Relaxed structures from a DFT study of randomly placed F atoms on Ru sites in RuAl (Pm-3m); 2.8 per 100 lattice sites, or 6% of the Ru sites

They can include metastable forms, forms that only their symmetry keeps from distorting, and reference structures, such as a clean host or a free molecule. Many lattices were held, and may come from another functional. Learned potentials proposed many of the starting structures, and made any amorphous part.

A periodic cell (106 Al, 6 F and 100 Ru atoms), relaxed in PBEsol with the lattice free:
212
Lattice="-0.0006 -11.9227 5.9645 2.9816 -5.9689 -11.9441 14.913 2.984 2.9874" pbc="T T T"
Ru 2.989 -5.978 -11.932
Al 4.508 -7.416 -10.509
Al 10.432 -4.474 -10.443
Ru 6.011 -8.93 -9.019
Ru 11.931 -5.968 -8.958
Ru 5.875 -6 -8.935
Ru 3.003 -5.928 -8.927
F 8.266 -6.046 -8.368
Al 4.354 -10.317 -7.564
Al 4.455 -13.467 -7.504
Al 7.527 -10.447 -7.48
Al 13.419 -7.483 -7.481
Al 13.405 -4.473 -7.48
Al 16.399 -4.425 -7.506
Al 4.492 -7.534 -7.437
Al 7.382 -7.545 -7.373
Al 10.492 -7.485 -7.449
Al 10.495 -4.462 -7.429
Al 4.496 -4.432 -7.447
Al 7.435 -4.44 -7.436
F 5.898 -11.225 -6.823
F 17.288 -5.941 -6.602
Ru 3 -14.879 -5.968
Ru 5.957 -14.88 -5.982
Ru 2.978 -11.912 -5.993
Ru 8.971 -11.923 -5.961
Ru 11.96 -11.924 -5.961
Ru 11.954 -8.97 -5.964
Ru 2.914 -8.938 -5.952
Ru 8.982 -8.932 -5.983
Ru 14.922 -8.935 -5.977
Ru 3.045 -5.985 -5.974
Ru 5.975 -5.964 -5.96
Ru 11.943 -5.986 -5.984
Ru 14.852 -5.952 -5.953
Ru 2.963 -3.011 -5.956
Ru 8.981 -3.024 -5.992
Ru 14.94 -2.999 -6.045
Ru 8.957 -5.99 -5.902
Ru 5.973 -2.966 -5.934
Ru 11.977 -2.971 -5.936
F 5.971 -9.647 -5.148
Al 4.487 -16.389 -4.501
Al 7.45 -16.369 -4.509
Al 4.499 -13.391 -4.474
Al 7.443 -13.394 -4.488
Al 10.459 -13.419 -4.481
Al 13.431 -13.412 -4.462
Al 10.45 -10.439 -4.457
Al 13.442 -10.431 -4.469
Al 16.39 -10.445 -4.476
Al 10.483 -7.452 -4.454
Al 13.41 -7.478 -4.471
Al 16.384 -7.515 -4.478
Al 1.494 -4.474 -4.464
Al 7.475 -4.46 -4.462
Al 10.468 -4.485 -4.48
Al 13.379 -4.499 -4.484
Al 16.438 -4.455 -4.481
Al 10.449 -1.494 -4.485
Al 13.398 -1.442 -4.486
Al 16.432 -1.45 -4.487
Al 4.406 -10.477 -4.435
Al 7.542 -10.475 -4.43
Al 4.461 -7.426 -4.425
Al 7.474 -7.433 -4.431
Al 4.468 -4.46 -4.449
F 14.903 -3.559 -3.595
Ru 2.998 -14.891 -2.997
Ru 5.995 -14.921 -3.004
Ru 8.968 -14.885 -2.98
Ru 11.923 -14.912 -2.989
Ru 14.906 -14.884 -2.977
Ru 2.987 -11.964 -2.967
Ru 8.965 -11.956 -2.978
Ru 11.938 -11.918 -2.982
Ru 14.914 -11.912 -2.981
Ru 3.01 -8.952 -2.981
Ru 11.948 -8.953 -2.967
Ru 8.945 -8.938 -2.995
Ru 14.904 -8.945 -2.961
Ru 5.977 -5.972 -2.988
Ru 8.978 -5.955 -2.987
Ru 14.939 -6.043 -2.984
Ru 2.972 -5.946 -2.973
Ru 11.974 -5.947 -2.963
Ru 2.995 -2.961 -2.967
Ru 5.985 -2.969 -2.987
Ru 8.97 -2.971 -2.97
Ru 11.912 -2.974 -2.964
Ru 5.971 -11.926 -2.916
Ru 5.969 -8.959 -2.864
Al 4.47 -13.458 -1.479
Al 7.475 -13.446 -1.478
Al 10.466 -13.414 -1.473
Al 13.415 -13.399 -1.497
Al 16.422 -13.391 -1.508
Al 1.496 -10.452 -1.494
Al 4.431 -10.454 -1.475
Al 7.521 -10.444 -1.482
Al 10.431 -10.442 -1.501
Al 13.434 -10.439 -1.481
Al 16.405 -10.433 -1.486
Al 1.496 -7.451 -1.49
Al 13.429 -7.459 -1.464
Al 4.468 -7.426 -1.485
Al 7.485 -7.43 -1.486
Al 10.453 -7.444 -1.506
Al 1.507 -4.476 -1.5
Al 4.486 -4.466 -1.49
Al 7.473 -4.469 -1.497
Al 10.448 -4.48 -1.479
Al 1.502 -1.474 -1.49
Al 4.493 -1.477 -1.499
Al 7.471 -1.482 -1.494
Al 10.44 -1.479 -1.455
Al 13.418 -1.477 -1.471
Al 16.402 -7.493 -1.436
Al 13.406 -4.505 -1.437
Al 16.424 -4.463 -1.429
Ru 5.974 -11.932 -0.057
Ru 2.993 -11.941 0.036
Ru 8.946 -11.933 0.026
Ru 11.928 -11.908 -0.007
Ru 14.917 -11.936 0.014
Ru 5.974 -8.959 -0.013
Ru 14.91 -8.962 0.023
Ru 2.972 -8.943 -0.025
Ru 8.984 -8.928 -0.016
Ru 11.929 -8.948 0
Ru 2.99 -5.962 -0.001
Ru 5.984 -5.96 -0.011
Ru 8.967 -5.956 -0.002
Ru 11.923 -5.979 0.025
Ru 14.923 -5.957 0.009
Ru 2.974 -2.983 -0.011
Ru 5.986 -2.958 -0.011
Ru 8.951 -2.987 0.006
Ru 11.935 -2.985 -0.003
Ru 14.908 -2.983 0.013
Ru 3.022 0.021 -0.015
Ru 5.974 0.018 -0.006
Ru 8.934 0.006 0.018
Ru 11.929 0.01 0.022
Ru 14.908 -0.005 0.021
Al 7.524 -10.396 1.449
Al 1.502 -4.481 1.44
Al 4.481 -1.485 1.424
Al 4.45 -13.451 1.477
Al 7.513 -13.463 1.472
Al 1.477 -13.433 1.503
Al 1.49 -10.419 1.484
Al 4.429 -10.397 1.46
Al 10.451 -10.429 1.496
Al 13.414 -10.44 1.503
Al 16.41 -10.443 1.508
Al 1.503 -7.484 1.47
Al 4.466 -7.452 1.46
Al 10.436 -7.467 1.506
Al 13.428 -7.46 1.494
Al 7.482 -7.444 1.463
Al 4.517 -4.48 1.453
Al 7.451 -4.476 1.494
Al 10.439 -4.469 1.497
Al 13.42 -4.479 1.5
Al 7.455 -1.488 1.492
Al 10.439 -1.494 1.49
Al 13.396 -1.506 1.492
Al 10.447 1.502 1.502
Al 13.406 1.524 1.488
F 6 -11.283 2.363
Ru 2.964 -5.933 2.887
Ru 14.906 0.005 2.906
Ru 2.957 -11.921 2.983
Ru 8.983 -11.921 2.994
Ru 11.935 -11.93 3
Ru 14.904 -11.926 2.998
Ru 8.933 -8.961 2.99
Ru 3.012 -8.949 2.991
Ru 5.986 -8.863 2.959
Ru 11.935 -8.944 2.991
Ru 14.912 -8.941 2.991
Ru 0.031 -6.01 2.983
Ru 5.963 -5.996 2.993
Ru 8.955 -5.968 2.982
Ru 11.924 -5.972 2.98
Ru 14.911 -5.97 2.981
Ru 5.965 -3.001 2.99
Ru 8.94 -2.983 2.975
Ru 11.919 -2.998 2.975
Ru 14.911 -2.969 3.004
Ru 11.95 -0.001 3.001
Al 1.482 -10.418 4.483
Al 4.473 -10.395 4.498
Al 7.493 -10.392 4.529
Al 10.447 -10.424 4.498
Al 13.422 -10.433 4.496
Al 4.498 -7.471 4.47
Al 10.438 -7.456 4.473
Al 13.418 -7.456 4.473
Al 7.481 -7.449 4.497
Al 7.477 -4.485 4.469
Al 10.445 -4.472 4.473
Al 13.409 -4.481 4.466
Al 13.394 -1.549 4.453
Ru 5.969 -8.931 5.979
Ru 8.975 -8.924 5.99
Ru 11.933 -8.926 5.981
Ru 14.909 -8.921 5.972
Ru 11.927 -5.967 5.971
Ru 14.893 -5.976 5.959
Al 13.427 -7.441 7.48

A periodic cell (106 Al, 6 F and 100 Ru atoms), relaxed in PBEsol with the lattice free:
212
Lattice="-2.975 5.9714 -11.9474 2.9805 -11.9335 -5.9705 -14.9 -2.9857 0.0062" pbc="T T T"
Al -10.452 -7.42 -16.457
Al -7.413 -7.429 -16.452
Al -13.389 -7.428 -16.418
Al -4.471 -7.431 -16.433
Al -7.438 -4.468 -16.437
Al -4.466 -4.486 -16.413
Al -1.442 -4.444 -16.383
F -9.556 -9 -15.539
Ru 0.043 -5.955 -14.953
Ru -11.972 -8.966 -14.917
Ru -14.868 -5.954 -14.913
Ru -11.883 -5.993 -14.917
Ru -5.981 -5.981 -14.937
Ru -2.943 -5.981 -14.931
Ru -8.938 -5.934 -14.932
Ru -14.882 -2.995 -14.921
Ru -11.907 -2.987 -14.935
Ru -8.94 -2.986 -14.946
Ru -5.957 -2.982 -14.94
Ru -2.971 -3.003 -14.95
Al -4.494 -7.372 -13.49
Al -1.429 -7.416 -13.475
Al -4.476 -4.474 -13.47
Al -1.448 -4.472 -13.45
Al -10.431 -10.471 -13.37
Al -13.42 -10.432 -13.392
Al -13.403 -7.459 -13.408
Al -7.446 -7.485 -13.443
Al -10.436 -7.425 -13.389
Al -13.376 -4.483 -13.435
Al -10.43 -4.473 -13.413
Al -7.439 -4.475 -13.444
Al -16.401 -1.499 -13.443
Al -13.384 -1.497 -13.434
Al -10.432 -1.506 -13.435
Al -7.428 -1.505 -13.447
Al -4.452 -1.512 -13.439
Al -1.501 -1.519 -13.449
Al -7.454 1.48 -13.441
Al -4.445 1.481 -13.447
F -3.678 -8.934 -12.774
Ru -14.898 -3 -11.984
Ru -2.978 -3.011 -11.957
Ru -11.913 0.031 -11.957
Ru -8.916 -0.043 -11.955
Ru -5.929 -0.015 -11.968
Ru -11.916 2.983 -12.043
Ru -2.994 3.005 -11.968
Ru -11.897 -8.943 -11.934
Ru -8.926 -8.943 -11.925
Ru -0.026 -8.938 -11.934
Ru -14.883 -5.957 -11.934
Ru -11.925 -5.955 -11.918
Ru -8.915 -5.968 -11.945
Ru -2.969 -5.954 -11.949
Ru -0.003 -5.971 -11.922
Ru -5.954 -5.944 -11.942
Ru -11.917 -3.001 -11.919
Ru -8.921 -2.979 -11.945
Ru -5.956 -2.992 -11.939
Ru -14.908 -0.042 -11.938
Ru -2.948 -0.024 -11.932
Ru -5.947 2.943 -11.926
Ru -14.902 2.983 -11.931
Ru -8.93 2.987 -11.934
F -5.287 -8.952 -11.125
Al -1.505 -1.551 -10.488
Al -13.388 -1.482 -10.503
Al -10.438 -1.489 -10.502
Al -7.4 -1.472 -10.483
Al -4.459 -1.51 -10.47
Al -13.424 1.444 -10.507
Al -10.4 1.449 -10.521
Al -7.443 1.441 -10.481
Al -16.395 1.459 -10.463
Al -4.432 1.475 -10.462
Al -1.518 1.517 -10.502
Al -7.481 -10.472 -10.399
Al -4.429 -10.521 -10.394
Al -13.41 -10.439 -10.438
Al -10.433 -10.449 -10.441
Al -13.402 -7.458 -10.44
Al -1.489 -7.452 -10.436
Al -10.436 -7.429 -10.431
Al -7.49 -7.411 -10.412
Al -4.443 -7.377 -10.414
Al -13.43 -4.463 -10.431
Al -10.411 -4.459 -10.436
Al -7.47 -4.468 -10.429
Al -4.454 -4.484 -10.435
Al -1.477 -4.477 -10.446
Al -4.405 4.449 -10.416
Ru -5.953 2.979 -9.077
Ru -11.907 -11.92 -8.963
Ru -5.966 -11.916 -8.961
Ru -11.918 -8.95 -8.951
Ru -8.932 -8.948 -8.957
Ru -5.973 -5.98 -8.967
Ru -2.954 -5.97 -8.951
Ru -11.93 -5.929 -8.953
Ru -11.957 -2.97 -8.95
Ru -5.924 -3 -8.957
F -15.467 -2.328 -8.962
Ru -11.906 -0.08 -8.956
Ru -5.947 -0.014 -8.951
Ru -3.01 -0.028 -8.956
Ru -8.965 0.087 -8.956
Ru -8.944 2.948 -8.987
Ru -8.959 -11.93 -8.933
Ru -0.015 -8.958 -8.944
Ru -2.994 -8.934 -8.926
Ru 0.012 -5.965 -8.947
Ru -8.955 -5.946 -8.926
Ru -2.958 -2.988 -8.95
Ru -0.011 -2.985 -8.944
Ru -14.865 0.092 -8.942
Ru -2.954 2.953 -8.925
Ru -5.952 -8.947 -8.845
F -8.92 -2.346 -8.336
Al -10.432 -13.416 -7.474
Al -13.397 -10.441 -7.464
Al -10.44 -10.429 -7.457
Al -1.499 -10.41 -7.477
Al 1.523 -10.387 -7.498
Al -13.396 -7.461 -7.458
Al -10.441 -7.462 -7.461
Al -1.479 -7.442 -7.453
Al -4.464 -4.503 -7.459
Al -7.437 1.394 -7.473
Al -4.43 1.45 -7.47
Al -7.461 -10.452 -7.444
Al -4.462 -10.47 -7.447
Al -7.465 -7.448 -7.438
Al -4.454 -7.428 -7.441
Al -13.417 -4.477 -7.445
Al -10.47 -4.5 -7.432
Al -7.416 -4.521 -7.432
Al -1.489 -4.488 -7.445
Al -13.385 -1.477 -7.388
Al -10.465 -1.484 -7.423
Al -7.389 -1.481 -7.449
Al -4.45 -1.508 -7.444
Al -1.518 -1.543 -7.407
Al -10.431 1.516 -7.434
Al -1.512 1.493 -7.401
F 0.615 -11.946 -6.603
Ru -11.931 -11.952 -5.962
Ru -5.961 -11.968 -5.955
Ru -8.952 -11.924 -5.977
Ru -2.954 -11.929 -5.986
Ru -11.915 -8.95 -5.953
Ru -8.95 -8.951 -5.967
Ru -2.964 -8.959 -5.958
Ru -5.958 -8.949 -5.984
Ru 0.002 -8.925 -5.955
Ru 0.01 -5.973 -5.963
Ru -8.951 -5.95 -5.971
Ru -11.904 -3.003 -5.976
Ru -5.982 -3.013 -5.978
Ru -2.995 -3.022 -5.951
Ru 0.013 -2.997 -5.972
Ru -14.906 -0.026 -5.966
Ru -11.895 0.032 -5.96
Ru -8.93 -0.049 -5.963
Ru -11.926 -5.991 -5.948
Ru -5.947 -5.979 -5.95
Ru -2.974 -5.969 -5.948
Ru -14.895 -3.003 -5.914
Ru -8.935 -2.994 -5.86
Ru -5.944 -0.015 -5.949
Ru -2.968 -0.009 -5.947
Al -10.423 -10.451 -4.468
Al -7.454 -10.438 -4.494
Al -13.409 -7.483 -4.466
Al -10.417 -7.467 -4.466
Al -7.456 -7.467 -4.481
Al -4.466 -7.479 -4.474
Al -1.492 -7.464 -4.464
Al 1.509 -7.461 -4.461
Al -13.394 -4.493 -4.466
Al -10.442 -4.494 -4.452
Al -7.442 -4.508 -4.458
Al -4.473 -4.486 -4.457
Al -1.483 -4.481 -4.47
Al -13.386 -1.486 -4.476
Al -4.475 -1.524 -4.476
Al -1.486 -1.539 -4.479
Al -4.485 1.51 -4.482
Al -1.496 1.516 -4.466
Al -10.464 -1.489 -4.443
Al -7.418 -1.489 -4.431
Ru -2.973 -0.007 -3.058
Ru -11.919 -5.996 -2.983
Ru -8.936 -5.978 -2.969
Ru -5.953 -5.999 -2.985
Ru -2.971 -5.978 -2.978
Ru 0.002 -5.982 -2.99
Ru -14.912 -2.99 -2.972
Ru -11.934 -2.989 -2.974
Ru -8.939 -3 -2.976
Ru -5.962 -3.011 -2.985
Ru -2.979 -2.981 -2.957
Ru 0.013 -3.006 -2.995
Ru -5.91 -0.002 -2.959
Al -13.397 -4.503 -1.507
Al -10.462 -4.496 -1.499
Al -7.415 -4.494 -1.498
Al -10.448 -1.483 -1.498
Al -7.431 -1.488 -1.512
Al -4.498 -1.547 -1.503
Al -1.46 -1.547 -1.525
Ru -14.818 -2.986 -0.007

A periodic cell (106 Al, 6 F and 100 Ru atoms), relaxed in PBEsol with the lattice free:
212
Lattice="0 -5.9687 11.9294 -8.9394 8.944 5.9601 -11.9399 -8.9606 -2.9861" pbc="T T T"
Al -13.438 -7.494 -1.476
Al -10.468 -7.512 -1.465
Ru -11.933 -8.972 -0.005
Ru -14.919 -5.986 -0.002
Ru -11.907 -5.981 -0.03
Ru -8.944 -2.998 -0.017
Ru -5.947 -2.983 0.016
Ru -8.95 -5.988 0.079
Al -13.387 -7.457 1.464
Al -10.483 -7.49 1.497
Al -16.386 -4.509 1.521
Al -13.449 -4.51 1.478
Al -10.436 -4.476 1.481
Al -7.446 -4.466 1.493
Al -4.482 -4.519 1.47
Al -16.37 -1.55 1.53
Al -13.443 -1.505 1.507
Al -10.424 -1.49 1.484
Al -7.45 -1.516 1.496
Al -4.486 -1.478 1.497
Al -1.469 -1.471 1.488
Al -4.459 1.485 1.508
Ru -8.959 -8.962 2.919
Ru -11.931 -3.001 2.944
Ru -2.982 -2.999 2.895
Ru -14.944 0.01 2.95
Ru -11.966 -9.003 3.013
Ru -14.926 -6.036 2.99
Ru -8.956 -6.006 2.962
Ru -5.965 -5.981 2.957
Ru -11.932 -5.948 2.958
Ru -17.902 -2.993 2.971
Ru -14.889 -3.022 3.018
Ru -8.958 -2.996 2.98
Ru -5.945 -3.005 2.984
Ru -17.901 -0.023 2.976
Ru -11.921 -0.045 3.013
Ru -8.927 -0.01 2.973
Ru -5.982 0.004 2.973
Ru -2.984 -0.034 3.019
Ru -8.952 2.973 2.983
Ru -5.976 2.997 2.983
Al -13.392 -7.437 4.44
Al -10.495 -7.433 4.434
Al -16.441 -4.517 4.443
Al -13.429 -4.536 4.43
Al -7.455 -4.504 4.433
Al -13.459 -1.48 4.431
Al -4.527 -1.497 4.446
Al -1.454 -1.465 4.433
Al -4.514 1.499 4.445
Al -10.498 -10.476 4.48
Al -13.468 -10.419 4.535
Al -7.42 -7.419 4.45
Al -10.448 -4.49 4.452
Al -4.502 -4.523 4.458
Al -19.389 -1.524 4.486
Al -16.401 -1.501 4.47
Al -10.388 -1.494 4.452
Al -7.448 -1.505 4.47
Al -16.367 1.421 4.506
Al -13.438 1.466 4.46
Al -10.414 1.476 4.456
Al -7.448 1.468 4.482
Al -13.397 4.466 4.499
Al -10.445 4.456 4.486
Al -7.475 4.457 4.499
F -8.935 -8.46 5.217
F -2.332 -3.001 5.352
F -15.542 -8.378 5.95
Ru -5.969 -3.027 5.939
F -12.509 -2.377 5.941
Ru -2.985 0.029 5.92
Ru -14.933 2.954 5.938
Ru -11.948 -11.931 5.988
Ru -11.97 -8.932 5.969
Ru -11.935 -6.002 5.969
Ru -5.97 -5.993 5.964
Ru -14.902 -5.892 5.975
Ru -8.962 -5.898 5.97
Ru -17.883 -3.018 5.965
Ru -14.993 -3.03 5.968
Ru -8.95 -3.022 5.96
Ru -14.883 -0.058 5.983
Ru -17.897 -0.019 5.976
Ru -8.947 -0.034 5.965
Ru -5.921 -0.028 6.002
Ru -11.921 0.067 5.967
Ru -11.915 2.925 5.965
Ru -8.939 2.959 5.966
Ru -5.978 2.977 5.956
Ru -11.92 5.942 6.002
Ru -8.953 5.936 5.99
Al -13.429 -10.443 7.447
Al -10.436 -10.409 7.393
Al -4.469 -4.496 7.438
Al -4.434 -1.577 7.383
Al -19.382 -1.522 7.438
Al -7.453 -1.546 7.439
Al -16.378 1.458 7.445
Al -7.443 1.485 7.432
Al -4.513 1.515 7.439
Al -10.419 4.416 7.45
Al -16.416 -7.475 7.495
Al -4.476 -7.473 7.488
Al -13.388 -7.448 7.521
Al -10.476 -7.437 7.478
Al -7.403 -7.433 7.472
Al -16.434 -4.489 7.505
Al -13.417 -4.534 7.511
Al -10.448 -4.489 7.476
Al -7.433 -4.495 7.495
Al -1.473 -4.499 7.507
Al -16.416 -1.526 7.471
Al -13.429 -1.495 7.494
Al -10.377 -1.497 7.484
Al -13.431 1.473 7.478
Al -10.407 1.469 7.483
Al -7.432 4.458 7.463
Ru -11.897 -9 8.936
Ru -5.996 -8.999 8.937
Ru -8.942 -8.88 8.935
Ru -17.912 -5.987 8.918
Ru -8.936 -6.02 8.943
Ru -2.988 -5.978 8.949
Ru -20.846 -3.006 8.932
Ru -14.869 -3.002 8.909
Ru -8.954 -3.019 8.947
Ru -5.915 -2.98 8.939
Ru -11.907 -0.049 8.916
Ru -8.912 2.953 8.943
Ru -11.963 -11.95 8.952
Ru -14.896 -8.987 8.967
Ru -14.937 -6.02 8.968
Ru -11.921 -5.956 8.978
Ru -5.936 -5.975 8.972
Ru -17.923 -3 9
Ru -11.914 -3.005 8.997
Ru -2.987 -2.996 8.953
Ru -14.941 -0.02 8.979
Ru -8.887 -0.024 8.957
Ru -6.049 -0.033 8.953
Ru -11.919 2.981 8.965
Ru -5.945 2.952 8.982
Ru -8.946 5.939 8.953
F -8.948 -11.345 9.608
Al -16.373 -7.516 10.432
Al -13.396 -7.489 10.439
Al -4.465 -7.485 10.444
Al -19.441 -4.463 10.447
Al -7.451 -4.488 10.423
Al -1.487 -4.492 10.45
Al -16.35 -4.45 10.405
Al -16.353 -1.562 10.41
Al -13.419 -1.519 10.447
Al -10.415 -1.498 10.436
Al -13.405 1.477 10.401
Al -10.413 1.46 10.418
Al -10.397 4.393 10.404
Al -7.444 4.466 10.44
Al -13.418 -10.451 10.461
Al -10.487 -10.419 10.476
Al -7.41 -10.426 10.48
Al -10.472 -7.465 10.47
Al -7.417 -7.461 10.461
Al -13.438 -4.484 10.454
Al -10.41 -4.516 10.454
Al -4.465 -4.488 10.46
Al -7.454 -1.55 10.458
Al -4.484 -1.542 10.485
Al -7.47 1.482 10.475
F -17.913 -6.539 11.262
Ru -14.941 -8.962 11.938
Ru -14.889 -5.985 11.939
Ru -11.939 -5.975 11.944
Ru -8.936 -5.984 11.939
Ru -5.96 -5.97 11.939
Ru -2.985 -5.98 11.943
Ru -17.895 -2.997 11.933
Ru -11.911 -2.999 11.93
Ru -8.947 -3.012 11.938
Ru -5.965 -3.018 11.944
Ru -2.961 -2.99 11.938
Ru -14.859 -0.003 11.912
Ru -11.915 -0.016 11.921
Ru -8.961 -0.033 11.925
Ru -5.945 -0.008 11.925
Ru -11.921 2.924 11.93
Ru -11.948 -8.957 11.957
Ru -14.941 -3.001 11.964
Ru -8.949 2.99 11.964
Al -16.419 -1.448 13.348
Al -19.373 -4.483 13.411
Al -16.439 -4.486 13.422
Al -13.404 -4.487 13.425
Al -10.445 -4.501 13.43
Al -7.457 -4.481 13.426
Al -13.399 -1.505 13.405
Al -10.44 -1.507 13.425
Al -7.471 -1.511 13.398
Al -4.457 -1.527 13.406
Al -7.504 1.428 13.397
Al -10.434 1.456 13.431
Ru -20.856 -5.972 14.895
Ru -14.875 -2.988 14.904
Ru -11.927 -2.998 14.912
Ru -5.963 -0.104 14.926
Ru -11.92 -0.023 14.924
Ru -8.928 -0.006 14.925
Ru -8.964 2.949 14.937
Al -7.486 1.441 16.446
Al -10.447 1.464 16.431
